Relaxed point defects in GaPt4Pd4 (I4/mmm)

Each is one defect in a periodic cell, named by the atoms that it adds and removes. Nearby atoms may have rearranged, and its site needn't be the most stable one. Unless it was free, the lattice is the bulk crystal's, which may come from another functional.

One Pt vacancy (Ga8Pd32Pt31), relaxed in r2SCAN:
71
Lattice="-8.2628 0 7.8867 0 8.2628 7.8867 -16.5256 16.5256 15.7733" pbc="T T T"
Pt -1.364 1.375 1.97
Pt -2.79 2.786 3.952
Ga -4.157 4.106 5.955
Ga -8.246 0.017 7.887
Pd -8.234 2.709 7.887
Pt -5.444 5.384 7.887
Pd -8.233 5.503 7.887
Pt -2.745 5.518 7.887
Pd -6.814 4.077 9.815
Pd -4.124 6.849 9.846
Pt -9.599 6.927 9.845
Pt -6.88 6.865 9.832
Pt -9.661 9.646 9.832
Pd -9.648 4.14 9.854
Pt -6.933 9.592 9.869
Pd -4.142 9.668 9.864
Pt -11.027 5.499 11.823
Pd -8.251 5.539 11.825
Pd -10.987 8.275 11.825
Ga -8.265 8.261 11.825
Pd -5.539 8.252 11.832
Pt -11.053 11.048 11.821
Pd -8.273 10.987 11.832
Pt -5.507 11.018 11.843
Pd -12.386 6.849 13.814
Pt -9.603 6.923 13.797
Pt -9.627 9.637 13.803
Pt -6.908 9.618 13.813
Pd -12.405 9.668 13.796
Pd -6.814 12.34 13.845
Ga -12.387 12.402 13.79
Pd -9.648 12.403 13.806
Pd -13.8 8.271 15.773
Pd -10.978 8.282 15.773
Pd -16.517 10.988 15.773
Pt -13.755 11.034 15.773
Pt -11.051 11.056 15.773
Pt -13.732 13.737 15.773
Pd -16.506 13.81 15.773
Pt -11.021 13.767 15.773
Ga -8.265 16.523 15.773
Pd -17.939 12.402 17.733
Pd -12.386 15.141 17.741
Pt -17.866 15.186 17.749
Pt -15.151 15.161 17.744
Pt -15.171 17.88 17.733
Pd -12.449 17.974 17.702
Pd -15.121 12.383 17.75
Ga -12.387 12.402 17.757
Pt -13.74 13.736 19.725
Pt -19.289 13.762 19.724
Pd -16.514 13.801 19.722
Pd -19.25 16.537 19.722
Ga -16.528 16.524 19.721
Pd -13.802 16.515 19.715
Pd -16.536 19.249 19.715
Pt -13.77 19.281 19.703
Pd -20.648 15.141 21.693
Pt -15.143 15.127 21.714
Pt -17.861 15.19 21.701
Pt -17.924 17.909 21.714
Pt -15.196 17.855 21.678
Pd -20.711 17.974 21.731
Pd -15.121 20.646 21.683
Pd -17.939 20.665 21.701
Pd -22.079 16.555 23.66
Pd -19.285 16.555 23.66
Pt -19.405 19.344 23.66
Ga -20.682 20.632 25.592
Pt -22.003 21.999 27.595
Pt -23.414 23.424 29.576
